Relaxed surfaces of Cs3AlO3 (P21/c)

Miller indices refer to the conventional cell with roughly a = 7.9 Å, b = 12.8 Å, c = 7.2 Å, beta = 114.3°. A slab's termination, or an adsorbate's site, needn't be the most stable one. Unless it was free, the lattice is the bulk crystal's, which may come from another functional.

A (010) slab (4 Al, 12 Cs and 12 O atoms), relaxed in r2SCAN:
28
Lattice="7.2075 0 0 -3.2918 7.2039 0 0 0 27.768" pbc="T T F"
Cs -0.326 2.955 8.41
Cs 0.714 7.039 8.851
O 1.596 1.232 9.629
O 1.934 4.184 9.567
Cs 4.477 5.586 9.709
O 4.289 2.338 10.043
Al 2.565 2.593 10.191
Al 1.39 4.632 11.25
O -0.348 4.812 11.322
Cs -0.622 1.6 11.683
O 2.031 3.05 11.892
O 2.263 6.009 11.908
Cs 3.031 0.153 12.532
Cs 4.415 4.244 13.113
Cs 0.812 4.244 14.655
Cs 6.635 0.153 15.236
O 5.634 3.05 15.876
O -1.341 6.009 15.86
Cs 2.982 1.6 16.085
O 3.256 4.812 16.446
Al 4.994 4.632 16.518
Al -1.039 2.593 17.577
O 0.685 2.338 17.725
O 5.2 1.232 18.139
Cs 0.874 5.586 18.059
O -1.67 4.184 18.201
Cs -2.89 7.039 18.917
Cs 3.278 2.955 19.358

A (100) slab (8 Al, 24 Cs and 24 O atoms), relaxed in r2SCAN with the first 24 atoms held:
56
Lattice="7.2075 0 0 0 12.7684 0 0 0 31.0605" pbc="T T F"
Cs 4.683 8.886 12.457
Cs 1.079 10.266 12.457
Al 1.706 6.955 12.942
Al 5.309 12.198 12.942
O 7.187 7.175 13.116
O 3.583 11.978 13.116
Cs 1.262 0.796 13.902
Cs 4.866 5.588 13.902
O 2.61 7.652 14.283
O 6.214 11.501 14.283
Cs 4.748 1.926 15.394
Cs 1.144 4.458 15.394
Cs 0.104 8.311 15.667
Cs 3.707 10.842 15.667
O 2.241 1.268 16.777
O 5.845 5.116 16.777
Cs 3.589 7.18 17.159
Cs 7.193 11.972 17.159
O 4.872 0.79 17.944
O 1.268 5.594 17.944
Al 3.146 0.571 18.119
Al 6.75 5.813 18.119
Cs 0.169 2.502 18.604
Cs 3.772 3.882 18.604
Cs 0.675 2.273 8.41
Cs 4.279 4.111 8.41
O 5.502 1.482 9.701
O 1.898 4.902 9.701
Cs 6.982 7.119 9.947
Cs 3.379 12.033 9.947
O 0.953 0.901 10.738
O 4.557 5.483 10.738
Al 6.438 0.623 10.934
Al 2.834 5.761 10.934
O 2.307 7.463 11.299
O 5.911 11.689 11.299
Cs 3.438 2.5 11.596
Cs 7.042 3.885 11.596
O 5.844 1.142 12.603
O 2.24 5.242 12.603
O 6.215 7.526 18.458
O 2.611 11.626 18.458
Cs 1.413 8.884 19.465
Cs 5.017 10.269 19.465
O 2.544 1.079 19.762
O 6.148 5.305 19.762
Al 5.621 7.007 20.126
Al 2.017 12.146 20.126
O 3.898 7.286 20.322
O 0.294 11.867 20.322
Cs 5.077 0.735 21.114
Cs 1.473 5.649 21.114
O 6.557 7.866 21.359
O 2.954 11.287 21.359
Cs 4.176 8.657 22.651
Cs 0.572 10.495 22.651

A (120) slab (12 Al, 36 Cs and 36 O atoms), relaxed in r2SCAN with the first 50 atoms held:
84
Lattice="7.2075 0 0 0.6239 19.2514 0 0 0 33.7783" pbc="T T F"
O 6.526 11.848 12.724
Cs 1.262 1.624 12.824
Cs 4.748 3.49 12.968
Cs 4.019 13.32 13.149
Al 5.309 -0.001 13.211
O 6.132 8.952 13.372
O 4.207 19.235 13.491
Cs 3.772 7.189 13.633
Cs 1.574 10.193 14.016
Cs 1.703 17.606 14.334
O 2.241 4.088 14.378
O 6.214 0.54 14.622
Cs 7.376 6.274 14.666
Cs 7.505 13.687 14.984
Cs 5.307 16.691 15.367
O 4.872 4.645 15.51
O 2.947 14.928 15.628
Al 3.146 4.63 15.79
Cs 5.06 10.56 15.852
Cs 3.707 1.139 16.032
Cs 7.193 3.005 16.176
O 2.553 12.032 16.276
O 2.528 6.227 16.448
Al 3.458 13.499 16.644
O 5.184 13.222 16.693
Al 2.33 15.773 17.134
O 0.603 16.049 17.086
O 2.635 3.793 17.331
O 3.234 17.239 17.502
Cs 5.178 7.015 17.602
Cs 1.456 8.881 17.746
Cs 0.727 18.711 17.927
Al 2.018 5.39 17.989
O 2.84 14.344 18.15
O 0.291 5.375 18.269
Cs 0.48 12.581 18.411
Cs 5.49 15.585 18.794
Cs 4.995 3.746 19.112
O 6.157 9.48 19.156
O 2.922 5.932 19.4
Cs 4.084 11.665 19.444
Cs 4.213 19.078 19.762
Cs 1.391 2.831 20.145
O 1.58 10.036 20.288
O 6.239 1.068 20.406
Al 7.062 10.021 20.568
Cs 1.768 15.952 20.629
Cs 0.415 6.53 20.81
Cs 3.901 8.396 20.954
O 6.469 17.424 21.054
Cs 0.875 17.572 8.118
O 6.021 18.116 9.652
Cs 3.612 0.938 9.868
Cs 3.69 8.433 10.219
Cs 1.096 11.36 10.597
O 1.565 18.549 10.555
O 6.245 9.553 10.876
Al 7.072 18.575 11.002
Cs 0.852 5.237 11.052
Cs 3.989 16.934 11.366
O 5.825 6.649 11.572
O 5.809 0.889 11.698
O 1.265 7.784 11.907
Al 6.751 8.121 11.862
O 3.86 10.631 12.34
Al 5.596 10.394 12.357
O 6.58 17.701 12.523
O 6.415 11.57 21.256
O 1.927 18.64 21.438
Al 7.399 18.877 21.421
Al 5.62 1.899 21.916
O 3.898 2.236 21.871
O 6.562 9.131 22.08
O 6.546 3.371 22.206
Cs 1.798 12.338 22.412
Cs 4.312 4.783 22.726
Al 5.923 10.696 22.776
O 6.126 0.467 22.903
O 4.223 10.722 23.223
Cs 4.691 17.911 23.181
Cs 1.474 1.587 23.559
Cs 1.551 9.082 23.91
O 6.974 11.155 24.127
Cs 4.912 11.699 25.661
